Relaxed point defects in Bi2ZnO5 (Pbca)

Each is one defect in a periodic cell, named by the atoms that it adds and removes. Nearby atoms may have rearranged, and its site needn't be the most stable one. Unless it was free, the lattice is the bulk crystal's, which may come from another functional.

Bi in place of one Zn atom (Bi33O80Zn15, charge +2, atomic moments summing to 0.9 μB), loosely relaxed in r2SCAN:
128
Lattice="-11.0477 0 0 -5.5238 0 10.0738 0 16.0292 0" pbc="T T T"
O -9.226 5.766 0.003
O -3.735 5.786 0.048
O -4.505 13.825 0.049
O -6.61 2.312 0.085
O -10.02 13.82 0.054
O -7.187 15.276 0.131
O -1.02 7.146 0.16
O -6.558 7.157 0.155
O -1.631 15.243 0.172
Bi -2.095 1.047 1.221
Bi -11.672 9.013 1.179
Bi -6.155 9.022 1.173
Bi -7.763 0.973 1.289
Bi -3.392 11.982 1.332
Bi -10.451 3.984 1.405
Bi -4.913 4.055 1.389
Zn -8.014 6.389 1.426
Zn -2.478 6.388 1.426
Bi -8.891 11.989 1.353
Zn -11.292 14.396 1.448
Zn -5.802 14.405 1.413
O -2.932 2.854 1.93
O -10.876 10.831 1.914
O -5.359 10.839 1.918
O -8.514 2.795 2.013
O -6.004 0.18 2.23
O -7.829 8.171 2.227
O -2.294 8.167 2.234
O -1.737 13.245 2.223
O -7.267 13.263 2.246
O -11.508 0.156 2.282
O -12.085 5.245 2.293
O -6.57 5.253 2.286
O -3.258 0.164 2.743
O -4.514 13.256 2.726
O -9.317 5.248 2.77
O -3.8 5.264 2.788
O -10.583 8.163 2.797
O -5.061 8.161 2.782
O -10.027 13.237 2.753
O -8.775 0.117 2.895
O -5.703 2.866 3.137
O -8.117 10.849 3.114
O -2.606 10.85 3.091
O -11.247 2.824 3.153
Zn -3.076 14.399 3.525
Zn -10.773 6.391 3.608
Zn -5.25 6.408 3.639
Bi -11.681 11.978 3.637
Zn -8.601 14.339 3.65
Bi -7.671 4.024 3.702
Bi -2.163 4.014 3.698
Bi -6.142 12.007 3.655
Bi -4.913 1.031 3.84
Bi -8.913 9.02 3.845
Bi -3.398 9.034 3.832
Bi -10.455 1.003 3.92
O -9.316 7.158 4.882
O -3.786 7.188 4.873
O -12.952 13.77 4.945
O -10.079 15.131 4.869
O -4.462 15.215 4.853
O -11.99 5.784 5.027
O -6.491 5.783 5.009
O -7.307 13.797 5
O -3.751 2.24 5.083
O -10.074 10.246 5.082
O -4.571 10.246 5.063
O -12.122 0.788 5.221
O -6.554 0.822 5.179
O -9.313 2.2 5.191
O -12.787 8.888 5.172
O -7.263 8.854 5.18
Bi -7.668 7.018 6.216
Bi -13.186 7.05 6.201
Bi -11.735 14.91 6.163
Bi -6.095 15.003 6.201
Zn -13.587 1.626 6.444
Zn -7.946 1.609 6.436
Bi -4.96 4.017 6.381
Bi -10.424 4.16 6.361
Zn -5.804 9.634 6.439
Zn -11.337 9.654 6.448
Bi -14.437 12.008 6.359
Bi -8.879 11.971 6.358
O -10.916 13.086 6.836
O -14.034 5.219 6.915
O -8.459 5.174 6.973
O -5.321 13.201 6.98
O -12.139 2.858 7.226
O -6.589 2.775 7.319
O -11.516 7.88 7.275
O -5.988 7.856 7.268
O -12.792 10.785 7.3
O -7.239 10.756 7.3
O -7.695 15.887 7.347
O -13.076 0.023 7.492
O -10.398 15.633 7.702
O -4.898 15.938 7.72
O -14.864 2.813 7.819
O -8.747 7.849 7.842
O -14.269 7.852 7.842
O -10.012 10.774 7.797
O -4.482 10.769 7.796
O -9.391 2.815 7.859
O -13.563 13.311 8.014
O -11.251 5.216 8.125
O -8.075 13.125 8.145
O -5.706 5.176 8.157
Bi -10.945 1.481 8.561
Zn -5.236 1.623 8.652
Bi -7.638 4.073 8.738
Bi -13.32 4.196 8.681
Zn -14.09 9.638 8.651
Zn -8.572 9.638 8.651
Bi -11.655 12.02 8.672
Bi -6.114 11.976 8.718
Bi -10.431 7.023 8.899
Bi -4.907 7.013 8.887
Bi -8.747 14.928 8.919
Bi -14.397 15.038 8.889
O -9.292 0.789 9.884
O -15.538 8.847 9.922
O -10.017 8.858 9.923
O -14.871 0.824 9.964
O -6.482 2.242 10.026
O -12.83 10.246 10.008
O -7.307 10.23 10.013

Bi in place of one O atom (Bi33O79Zn16, charge +1), loosely relaxed in r2SCAN:
128
Lattice="-11.0477 0 0 -5.5238 0 10.0738 0 16.0292 0" pbc="T T T"
O -4.651 13.952 0.031
O -3.694 5.539 0.091
O -0.942 7.068 0.142
O -6.872 7.186 0.084
O -10.15 13.832 0.093
O -7.315 15.198 0.175
O -1.872 15.094 0.257
Bi -3.801 9.39 0.996
Bi -7.693 1.019 1.205
Bi -2.143 1.012 1.213
Bi -11.559 8.899 1.168
Bi -3.314 12.56 1.16
Zn -8.066 6.175 1.34
Bi -6.861 9.032 1.256
Bi -8.961 12.038 1.307
Bi -10.457 3.877 1.398
Bi -4.858 3.94 1.38
Zn -2.391 6.181 1.372
O -5.185 11.204 1.42
Zn -5.896 14.485 1.442
Zn -11.323 14.444 1.492
O -10.971 10.849 1.774
O -8.476 2.773 2.037
O -2.915 2.805 2
O -2.359 8.062 2.102
O -6.523 5.224 2.238
O -7.28 13.241 2.236
O -11.502 0.178 2.253
O -5.999 0.212 2.253
O -12.039 5.167 2.306
O -8.211 7.87 2.355
O -1.678 13.381 2.424
O -2.84 10.549 2.631
O -8.784 0.041 2.771
O -3.23 0.149 2.822
O -9.316 5.176 2.75
O -3.776 5.21 2.816
O -4.935 8.339 2.772
O -8.033 10.578 2.837
O -4.45 13.433 2.759
O -10.809 8.233 3.002
O -10.019 13.101 2.962
O -11.223 2.79 3.185
O -5.668 2.851 3.23
Bi -6.006 11.964 3.414
Zn -5.181 6.442 3.524
Zn -10.697 6.334 3.621
Bi -11.699 11.909 3.62
Bi -7.622 4.021 3.715
Bi -2.142 3.968 3.747
Zn -8.549 14.336 3.693
Zn -2.97 14.475 3.757
Bi -10.374 0.979 3.88
Bi -4.883 1.015 3.876
Bi -8.982 8.975 3.959
Bi -3.339 8.973 4.032
O -6.441 5.857 4.901
O -9.961 15.161 4.944
O -11.983 5.742 4.971
O -3.732 7.122 4.952
O -9.335 7.151 4.971
O -7.189 13.688 4.967
O -4.436 15.208 4.958
O -9.209 2.212 5.084
O -3.688 2.188 5.12
O -4.452 10.349 5.096
O -10.067 10.364 5.079
O -12.769 13.729 5.071
O -12.061 0.788 5.185
O -6.568 0.788 5.155
O -12.69 8.86 5.174
O -7.251 8.873 5.179
Bi -7.583 6.964 6.242
Bi -6.133 15.016 6.213
Bi -4.882 3.997 6.326
Bi -13.084 6.939 6.266
Bi -11.641 15.021 6.255
Bi -10.425 4.001 6.37
Zn -5.767 9.711 6.373
Bi -14.409 12.145 6.425
Bi -8.959 12.155 6.443
Zn -13.497 1.606 6.496
Zn -7.961 1.648 6.45
Zn -11.293 9.677 6.486
O -8.439 5.097 6.852
O -13.991 5.172 6.974
O -10.843 13.268 7.102
O -5.32 13.289 7.119
O -12.745 10.872 7.208
O -7.191 10.921 7.191
O -7.819 15.875 7.239
O -12.076 2.746 7.312
O -6.516 2.759 7.268
O -11.527 7.906 7.257
O -6.011 8.035 7.349
O -13.354 15.833 7.282
O -14.855 2.808 7.813
O -9.314 2.791 7.821
O -8.714 7.776 7.794
O -14.292 7.876 7.75
O -4.533 10.85 7.775
O -5.084 15.913 7.842
O -10.581 15.962 7.83
O -5.812 5.332 7.871
O -9.951 10.72 7.878
O -11.285 5.213 8.049
Zn -8.243 9.566 8.136
O -8.138 13.239 8.217
O -13.68 13.185 8.262
Zn -14.174 9.658 8.487
Zn -5.249 1.678 8.636
Zn -10.776 1.697 8.677
Bi -13.194 4.017 8.719
Bi -7.676 4.054 8.658
Bi -6.122 12.089 8.726
Bi -4.87 6.961 8.796
Bi -11.727 12.004 8.786
Bi -14.481 15.049 8.908
Bi -8.927 15.116 8.851
Bi -10.521 6.937 8.975
O -14.864 0.879 9.927
O -9.301 0.902 9.92
O -15.447 8.776 9.942
O -13.16 10.473 9.883
O -12.05 2.225 10.049
O -6.518 2.2 10.027
O -14.887 5.624 10.021
O -7.432 9.955 9.951

Bi in place of one O atom (Bi33O79Zn16, charge +3), loosely relaxed in r2SCAN:
128
Lattice="-11.0477 0 0 -5.5238 0 10.0738 0 16.0292 0" pbc="T T T"
O -6.42 2.27 0.025
O -9.089 5.741 0.002
O -6.007 8.003 0.044
O -4.536 13.821 0.058
O -10.098 13.86 0.067
O -7.246 15.198 0.133
O -1.736 15.185 0.142
O -0.884 7.108 0.25
O -3.711 6.361 0.449
Bi -3.847 8.467 0.715
Bi -7.62 1.011 1.192
Bi -2.128 1.005 1.182
Bi -11.52 9.006 1.182
Bi -3.353 12.117 1.295
Bi -8.999 12.173 1.28
Bi -10.395 3.872 1.398
Bi -4.851 4.016 1.423
Bi -6.798 9.36 1.449
Zn -11.371 14.408 1.446
Zn -5.831 14.392 1.392
Zn -8.098 6.207 1.572
Zn -2.194 6.173 1.592
O -5.366 10.887 1.792
O -2.898 2.815 1.947
O -10.88 10.867 1.893
O -8.432 2.792 1.986
O -11.496 0.155 2.207
O -5.997 0.106 2.252
O -6.507 5.258 2.294
O -2.264 8.136 2.279
O -7.288 13.259 2.253
O -1.745 13.267 2.27
O -11.952 5.1 2.396
O -7.88 7.887 2.45
O -4.97 8.276 2.635
O -8.743 0.1 2.756
O -3.22 0.127 2.776
O -4.485 13.265 2.767
O -9.297 5.131 2.85
O -10.632 8.127 2.899
O -8.016 10.535 2.869
O -10.06 13.253 2.86
O -5.697 2.789 3.011
O -3.757 5.143 2.955
O -2.635 10.825 3.002
O -11.193 2.74 3.087
Zn -5.242 6.413 3.591
Bi -6.096 12.067 3.646
Zn -8.55 14.385 3.632
Zn -3.027 14.407 3.639
Bi -7.626 3.91 3.723
Zn -10.725 6.292 3.713
Bi -11.71 11.978 3.681
Bi -10.38 0.955 3.829
Bi -4.886 0.984 3.813
Bi -2.136 3.848 3.782
Bi -3.419 9.118 3.937
Bi -8.977 8.925 3.994
O -3.924 7.272 4.907
O -9.949 15.183 4.926
O -4.477 15.182 4.886
O -9.225 2.217 5.037
O -3.711 2.229 4.985
O -12.126 5.736 4.964
O -6.507 5.783 5.04
O -9.32 7.099 4.997
O -4.624 10.375 5.047
O -12.794 13.785 4.972
O -7.257 13.792 4.989
O -12.058 0.813 5.136
O -10.07 10.298 5.083
O -6.515 0.878 5.185
O -7.239 8.833 5.218
O -12.848 8.908 5.188
Bi -13.269 6.98 6.161
Bi -11.649 15.032 6.203
Bi -6.129 15.058 6.219
Bi -7.6 7.005 6.312
Zn -13.606 1.545 6.39
Zn -8.016 1.619 6.437
Bi -10.566 3.827 6.379
Bi -4.947 4.047 6.365
Zn -5.765 9.661 6.449
Bi -14.383 12.106 6.429
Bi -8.949 12.166 6.376
Zn -11.339 9.652 6.459
O -14.081 5.182 6.987
O -11.52 7.779 7.004
O -10.894 13.214 6.981
O -5.286 13.275 7.015
O -8.745 5.402 7.229
O -7.166 10.948 7.159
O -13.381 15.807 7.201
O -12.161 2.594 7.284
O -6.666 2.859 7.261
O -12.74 10.81 7.296
O -7.816 15.886 7.255
O -5.941 7.921 7.365
O -14.938 2.695 7.692
O -9.348 2.727 7.786
O -8.701 8.013 7.811
O -9.959 10.788 7.837
O -4.499 10.819 7.782
O -10.595 15.871 7.846
O -14.201 7.847 7.856
O -5.066 15.899 7.855
O -5.76 5.198 8.13
O -8.111 13.234 8.132
O -11.389 4.876 8.156
O -13.647 13.183 8.233
Zn -8.277 9.791 8.276
Bi -10.408 6.72 8.469
Zn -14.119 9.671 8.56
Zn -10.781 1.608 8.688
Zn -5.251 1.635 8.66
Bi -13.303 3.859 8.717
Bi -7.712 3.956 8.733
Bi -11.651 12.056 8.735
Bi -6.101 12.125 8.673
Bi -15.856 6.95 8.9
Bi -14.423 15.059 8.878
Bi -8.905 15.052 8.883
O -14.765 0.915 9.883
O -9.298 0.863 9.917
O -6.509 2.253 9.992
O -15.382 8.784 9.989
O -7.331 10.066 9.995
O -13.111 10.516 9.992

Bi in place of one O atom (Bi33O79Zn16, charge +5), loosely relaxed in r2SCAN:
128
Lattice="-11.0477 0 0 -5.5238 0 10.0738 0 16.0292 0" pbc="T T T"
O -0.848 2.398 0.015
O -3.701 5.754 0.03
O -6.54 7.16 0.131
O -10.269 13.731 0.097
O -1.007 7.17 0.178
O -1.627 15.279 0.2
O -7.584 15.016 0.324
Bi -7.837 0.981 1.192
Bi -2.025 1.109 1.193
Bi -6.14 9.034 1.173
Bi -11.675 9.066 1.199
Bi -10.372 4.055 1.381
Bi -4.877 4.055 1.371
Zn -7.984 6.428 1.383
Zn -2.464 6.411 1.408
Bi -3.374 11.969 1.357
Bi -8.874 12.096 1.413
O -8.249 2.971 1.649
Zn -5.793 14.42 1.635
Zn -11.332 14.467 1.57
O -5.335 10.847 1.931
O -10.872 10.918 1.859
O -2.886 2.876 1.961
O -6.014 0.291 2.12
O -7.817 8.196 2.217
O -11.473 0.281 2.342
O -12.046 5.273 2.303
O -6.501 5.299 2.265
O -2.261 8.162 2.263
O -1.747 13.259 2.263
O -7.267 13.322 2.407
O -3.277 0.154 2.629
O -9.242 5.339 2.731
O -3.773 5.28 2.745
O -4.511 13.273 2.708
O -5.04 8.165 2.768
O -10.582 8.264 2.831
O -10.019 13.325 2.827
O -8.715 0.359 3.024
O -2.588 10.845 3.015
O -8.094 10.878 3.14
O -5.602 2.953 3.174
O -10.99 3 3.366
Zn -10.771 6.471 3.518
Zn -3.046 14.408 3.522
Bi -7.609 4.074 3.622
Zn -5.232 6.427 3.631
Bi -11.657 11.993 3.643
Bi -2.17 4.048 3.676
Bi -6.133 11.974 3.702
Zn -8.555 14.462 3.699
Bi -4.859 1.064 3.769
Bi -3.4 9.047 3.822
Bi -8.873 9.045 3.862
Bi -10.461 1.094 4.056
O -4.44 15.235 4.786
O -9.318 7.146 4.888
O -3.779 7.184 4.87
O -12.922 13.729 4.949
O -10.031 15.217 4.921
O -6.55 0.796 5.036
O -6.505 5.725 4.954
O -12 5.88 5.014
O -10.01 10.259 5.13
O -4.543 10.251 5.073
O -7.275 13.782 5.079
O -12.23 0.749 5.213
O -3.765 2.204 5.155
O -7.209 8.814 5.169
O -12.809 8.946 5.199
O -9.543 2.146 5.753
Bi -10.545 4.512 6.052
Bi -11.736 14.918 6.128
Bi -7.651 6.993 6.194
Bi -13.233 7.136 6.246
Bi -6.048 15.042 6.161
Zn -7.774 1.625 6.258
Bi -4.868 3.976 6.332
Bi -14.407 12.011 6.447
Bi -8.908 12.03 6.408
Zn -5.8 9.633 6.451
Zn -11.312 9.669 6.464
Zn -13.587 1.536 6.553
O -8.464 5.129 6.919
O -12.119 2.999 7.003
O -14.028 5.279 6.986
O -10.897 13.251 7.022
O -5.949 7.805 7.239
O -6.574 2.785 7.287
O -11.491 7.864 7.257
O -12.765 10.808 7.329
O -7.254 10.806 7.269
O -5.155 13.473 7.268
O -7.684 15.914 7.256
O -13.149 15.797 7.549
O -4.885 0.102 7.596
O -10.452 16.014 7.683
O -14.803 2.819 7.825
O -8.707 7.826 7.842
O -10.024 10.79 7.813
O -4.525 10.767 7.808
O -14.275 7.919 7.891
O -11.124 5.191 8.039
Bi -10.418 2.073 8.202
O -5.71 5.152 8.208
O -13.645 13.147 8.243
O -8.136 13.163 8.28
Bi -13.221 4.135 8.632
Zn -8.577 9.642 8.623
Zn -5.206 1.695 8.692
Bi -7.519 4.166 8.695
Zn -14.119 9.697 8.71
Bi -11.657 11.993 8.769
Bi -6.154 11.964 8.791
Bi -14.729 14.871 8.828
Bi -10.397 7.023 8.894
Bi -4.896 7.048 8.915
Bi -8.709 15.068 8.878
Zn -11.756 15.621 9.155
O -12.041 1.614 9.578
O -9.023 1.044 9.696
O -10 8.86 9.916
O -10.387 14.332 9.917
O -15.01 0.725 9.963
O -15.548 8.88 9.953
O -12.822 10.281 10.032
O -7.353 10.255 10.029
O -14.739 5.744 10.05

Bi in place of one O atom (Bi33O79Zn16, charge +7), loosely relaxed in r2SCAN:
128
Lattice="-11.0477 0 0 -5.5238 0 10.0738 0 16.0292 0" pbc="T T T"
O -0.545 6.358 0.011
O -3.862 5.713 0.102
O -6.628 7.346 0.055
O -4.588 13.778 0.057
O -7.398 15.292 0.133
O -1.823 15.093 0.313
O -0.778 10.211 0.643
Bi -11.463 8.173 0.938
Bi -7.856 1.15 1.091
Bi -6.115 9.121 1.138
Zn -5.829 14.62 1.233
Bi -2.186 0.997 1.266
Bi -10.643 4.116 1.279
Zn -7.955 6.437 1.3
Bi -3.401 12.16 1.311
Bi -4.996 3.928 1.429
Bi -8.616 12.148 1.366
Zn -11.292 14.375 1.38
Zn -2.764 6.247 1.623
O -8.584 2.981 1.778
O -5.289 10.938 1.861
O -2.978 2.821 1.989
O -2.248 8.058 2.046
O -6.108 0.318 2.092
O -6.585 5.3 2.237
O -7.773 8.239 2.212
O -7.028 13.313 2.164
O -1.278 12.819 2.287
O -11.628 0.046 2.363
O -12.202 5.285 2.385
O -9.398 5.461 2.49
O -9.704 13.587 2.62
O -5.048 8.126 2.72
O -3.379 0.162 2.812
O -10.575 8.322 2.826
Bi -11.724 10.719 2.774
O -4.305 13.279 2.826
O -8.762 0.365 2.852
O -3.912 5.128 2.853
O -11.258 2.861 3.05
O -2.752 10.744 3.074
O -8.037 10.93 3.124
O -5.898 2.88 3.199
Bi -7.837 4.111 3.544
Zn -8.208 14.665 3.455
Zn -5.31 6.359 3.606
Bi -2.182 3.917 3.732
Zn -10.709 6.435 3.653
Bi -6.003 12.042 3.68
Bi -10.513 1.05 3.849
Bi -5.087 1.014 3.831
Bi -3.45 8.916 3.848
Zn -3.143 14.528 3.781
Bi -8.718 9.03 3.913
Bi -10.941 13.144 4.37
O -3.683 7.059 4.794
O -9.183 7.153 4.832
O -7.32 13.785 4.898
O -10.196 15.113 4.899
O -4.599 15.222 4.922
O -3.879 2.208 5.022
O -6.455 5.721 5.042
O -12.676 8.86 4.993
O -9.997 10.252 5.033
O -12.824 14.028 5.019
O -6.73 0.739 5.15
O -11.852 5.712 5.075
O -4.537 10.164 5.14
O -9.377 2.212 5.158
O -12.104 0.925 5.251
O -7.174 8.855 5.327
Bi -13.034 7.037 6.116
Bi -5.108 3.907 6.229
Bi -6.229 14.969 6.232
Bi -7.608 6.945 6.286
Zn -13.682 1.686 6.366
Bi -10.389 4.005 6.351
Zn -11.314 9.694 6.377
Bi -14.463 11.97 6.366
Zn -8.079 1.579 6.466
Bi -8.67 11.936 6.549
Bi -11.781 15.238 6.463
Zn -5.722 9.564 6.612
O -10.862 13.322 6.859
O -12.247 2.937 7
O -8.487 5.157 6.985
O -14.17 5.377 7.013
O -5.486 13.092 6.964
O -11.383 7.874 7.197
O -12.773 10.816 7.21
O -7.943 15.796 7.25
O -6.628 2.694 7.285
O -13.454 0.053 7.371
O -5.939 7.772 7.385
O -14.2 8.009 7.558
O -7.277 10.593 7.635
O -14.896 2.815 7.81
O -10.067 10.818 7.752
O -5.178 15.858 7.83
O -9.39 2.786 7.873
O -4.452 10.775 7.887
O -5.711 5.031 7.985
O -8.675 7.731 7.955
O -13.613 13.351 7.98
O -10.64 15.938 8.022
O -11.4 5.155 8.167
O -8.096 13.142 8.292
Bi -13.246 4.006 8.49
Bi -15.56 6.648 8.48
Zn -5.343 1.635 8.642
Zn -8.717 9.574 8.554
Bi -11.695 12.105 8.596
Bi -7.709 4.005 8.74
Zn -14.051 9.592 8.689
Zn -10.703 1.697 8.834
Bi -6.02 12.06 8.833
Bi -10.461 6.98 8.908
Bi -14.545 15.038 8.856
Bi -8.893 15.007 8.944
O -12.266 2.445 9.776
O -14.289 5.367 9.789
O -15.211 8.267 9.879
O -9.956 8.868 9.913
O -15.064 0.802 9.95
O -9.349 0.798 10.005
O -6.594 2.194 10.042
O -12.855 10.359 10.023
O -15.651 13.701 10.003

Bi in place of one O atom (Bi33O79Zn16, charge -1), loosely relaxed in r2SCAN:
128
Lattice="-11.0477 0 0 -5.5238 0 10.0738 0 16.0292 0" pbc="T T T"
O -10.191 13.831 0.02
O -3.713 5.532 0.139
O -0.981 7.033 0.115
O -6.761 7.216 0.145
O -4.571 13.826 0.056
O -1.791 15.125 0.232
O -7.321 15.162 0.205
Bi -3.944 9.061 0.787
Bi -7.663 1.013 1.206
Bi -2.134 0.999 1.211
Bi -11.564 9.033 1.209
Zn -8.016 6.177 1.325
Bi -6.925 9.087 1.327
Bi -8.952 12.132 1.279
Bi -3.162 12.328 1.297
Bi -10.441 3.899 1.412
Bi -4.843 3.964 1.402
Zn -2.356 6.195 1.355
Zn -5.799 14.439 1.41
O -4.895 10.912 1.53
Zn -11.263 14.46 1.519
O -10.915 11.196 1.718
O -8.445 2.798 2
O -2.897 2.799 1.998
O -2.536 8.077 2.128
O -11.449 0.226 2.23
O -5.966 0.164 2.236
O -7.148 13.233 2.231
O -12.044 5.174 2.318
O -6.513 5.226 2.273
O -8.192 7.806 2.414
O -1.62 13.471 2.518
O -8.719 0.119 2.826
O -3.217 0.132 2.825
O -9.324 5.172 2.773
O -5.055 8.37 2.82
O -9.897 13.337 2.842
O -4.41 13.306 2.822
O -3.795 5.186 2.874
O -8.115 10.574 2.853
O -2.475 10.789 2.979
O -10.797 8.257 3.115
O -11.185 2.815 3.228
O -5.708 2.805 3.213
Bi -6.012 11.998 3.529
Zn -10.7 6.354 3.636
Zn -5.202 6.476 3.565
Bi -11.588 11.981 3.629
Bi -7.632 4.027 3.715
Zn -8.471 14.398 3.683
Bi -2.133 3.974 3.765
Zn -2.966 14.449 3.758
Bi -10.371 0.988 3.898
Bi -4.886 0.993 3.868
Bi -3.347 9.062 3.947
Bi -8.987 8.918 3.997
O -3.791 7.199 4.907
O -7.137 13.684 4.935
O -12.007 5.736 4.964
O -6.433 5.817 4.966
O -9.29 7.075 5.015
O -9.945 15.184 4.964
O -4.447 15.196 4.952
O -9.205 2.2 5.125
O -3.682 2.184 5.073
O -4.495 10.366 5.091
O -12.073 0.776 5.17
O -6.57 0.781 5.169
O -7.23 8.842 5.184
O -12.764 8.868 5.182
O -10.005 10.307 5.156
O -12.849 13.764 5.183
Bi -13.167 6.957 6.193
Bi -6.128 15.021 6.236
Bi -4.908 4.001 6.318
Bi -7.57 6.974 6.284
Bi -11.634 15.031 6.277
Bi -10.421 3.978 6.374
Zn -11.339 9.646 6.45
Zn -5.762 9.682 6.388
Bi -14.387 12.126 6.398
Bi -8.988 12.143 6.402
Zn -13.52 1.596 6.461
Zn -7.965 1.63 6.495
O -13.992 5.111 6.892
O -8.47 5.146 6.964
O -10.81 13.289 7.101
O -5.317 13.289 7.112
O -11.543 7.846 7.178
O -12.724 10.916 7.151
O -7.193 10.925 7.15
O -12.068 2.701 7.273
O -6.54 2.76 7.286
O -5.962 7.988 7.346
O -13.32 15.877 7.323
O -7.82 15.854 7.271
O -14.869 2.753 7.768
O -9.31 2.789 7.845
O -14.276 7.796 7.774
O -8.703 7.858 7.797
O -10.023 10.759 7.817
O -4.524 10.832 7.78
O -5.056 15.927 7.832
O -5.755 5.268 7.928
O -10.566 15.931 7.866
O -11.323 5.1 8.063
Zn -8.333 9.667 8.129
O -13.664 13.208 8.224
O -8.096 13.233 8.16
Zn -14.215 9.599 8.532
Zn -5.253 1.672 8.649
Zn -10.756 1.677 8.676
Bi -13.225 3.966 8.674
Bi -7.659 4.063 8.7
Bi -6.133 12.091 8.7
Bi -11.723 11.991 8.77
Bi -10.553 6.868 8.882
Bi -4.878 6.943 8.881
Bi -14.463 15.049 8.901
Bi -8.918 15.047 8.901
O -13.066 10.453 9.794
O -14.846 0.87 9.939
O -9.309 0.855 9.948
O -12.038 2.21 10.029
O -6.515 2.196 10.027
O -14.827 5.57 10.039
O -15.337 8.681 9.966
O -7.885 10.2 9.977

Bi in place of one O atom (Bi33O79Zn16, charge +2, atomic moments summing to 0.9 μB), loosely relaxed in r2SCAN:
128
Lattice="-11.0477 0 0 -5.5238 0 10.0738 0 16.0292 0" pbc="T T T"
O -4.647 13.945 0.027
O -3.719 5.645 0.065
O -6.732 7.192 0.096
O -10.137 13.831 0.097
O -0.929 7.063 0.164
O -1.874 15.097 0.249
O -7.31 15.203 0.171
Bi -3.789 9.366 1.007
Bi -7.693 1.019 1.207
Bi -2.15 1.012 1.204
Bi -11.551 8.906 1.171
Bi -3.31 12.553 1.156
Zn -8.028 6.187 1.344
Bi -6.846 9.099 1.287
Bi -8.962 12.054 1.303
Bi -10.451 3.886 1.403
Bi -4.88 3.936 1.393
Zn -2.392 6.198 1.384
O -5.175 11.177 1.43
Zn -5.894 14.485 1.434
Zn -11.327 14.447 1.478
O -10.961 10.847 1.78
O -8.475 2.781 2.032
O -2.925 2.81 1.985
O -2.343 8.065 2.123
O -11.5 0.186 2.231
O -5.997 0.211 2.249
O -6.527 5.219 2.241
O -7.274 13.24 2.235
O -12.043 5.171 2.307
O -8.175 7.864 2.355
O -1.674 13.381 2.415
O -2.841 10.539 2.637
O -8.784 0.045 2.771
O -3.225 0.154 2.82
O -9.311 5.185 2.759
O -3.777 5.225 2.792
O -4.933 8.346 2.779
O -8.014 10.559 2.835
O -4.446 13.431 2.753
O -10.791 8.224 2.996
O -10.012 13.102 2.967
O -11.223 2.797 3.179
O -5.668 2.855 3.197
Bi -5.998 11.985 3.432
Zn -5.191 6.448 3.527
Zn -10.705 6.331 3.625
Bi -11.696 11.915 3.625
Bi -7.635 4.019 3.72
Bi -2.153 3.966 3.734
Zn -8.547 14.341 3.694
Zn -2.967 14.476 3.751
Bi -10.385 0.974 3.868
Bi -4.884 1.012 3.868
Bi -8.982 8.967 3.955
Bi -3.335 8.971 4.041
O -6.455 5.861 4.908
O -3.739 7.117 4.949
O -9.963 15.166 4.938
O -11.985 5.741 4.982
O -9.354 7.157 4.994
O -7.185 13.692 4.965
O -4.434 15.21 4.953
O -9.218 2.209 5.076
O -3.702 2.2 5.109
O -4.453 10.335 5.108
O -10.064 10.359 5.069
O -12.769 13.728 5.066
O -12.07 0.785 5.173
O -6.563 0.798 5.154
O -12.683 8.835 5.19
O -7.271 8.864 5.21
Bi -11.641 15.02 6.249
Bi -6.128 15.019 6.212
Bi -10.441 3.963 6.344
Bi -4.896 3.997 6.332
Bi -13.1 6.929 6.266
Bi -7.609 6.96 6.251
Zn -7.973 1.633 6.44
Zn -5.771 9.703 6.385
Bi -14.41 12.145 6.422
Bi -8.953 12.16 6.434
Zn -13.514 1.59 6.476
Zn -11.291 9.69 6.483
O -8.461 5.118 6.882
O -14.006 5.165 6.978
O -10.84 13.266 7.092
O -5.316 13.289 7.113
O -12.749 10.868 7.206
O -7.192 10.92 7.192
O -7.817 15.87 7.234
O -12.086 2.73 7.298
O -6.538 2.761 7.274
O -11.525 7.911 7.273
O -13.354 15.83 7.275
O -6.044 8.013 7.363
O -14.868 2.794 7.804
O -9.322 2.783 7.806
O -14.298 7.876 7.751
O -4.538 10.846 7.773
O -5.085 15.911 7.847
O -10.582 15.959 7.824
O -5.802 5.296 7.929
O -8.729 7.783 7.87
O -9.957 10.721 7.866
O -11.298 5.187 8.029
Zn -8.261 9.595 8.152
O -8.139 13.236 8.211
O -13.679 13.185 8.258
Zn -14.175 9.667 8.486
Zn -5.254 1.668 8.647
Zn -10.781 1.689 8.675
Bi -13.214 3.986 8.714
Bi -7.682 4.023 8.661
Bi -6.12 12.095 8.72
Bi -4.869 6.957 8.813
Bi -11.726 12.01 8.777
Bi -8.929 15.11 8.843
Bi -10.523 6.897 8.911
Bi -14.474 15.051 8.903
O -14.856 0.884 9.922
O -9.298 0.907 9.907
O -15.445 8.775 9.937
O -13.164 10.484 9.884
O -6.52 2.214 10.027
O -14.819 5.653 10.02
O -7.436 9.956 9.966
O -12.036 2.233 10.061
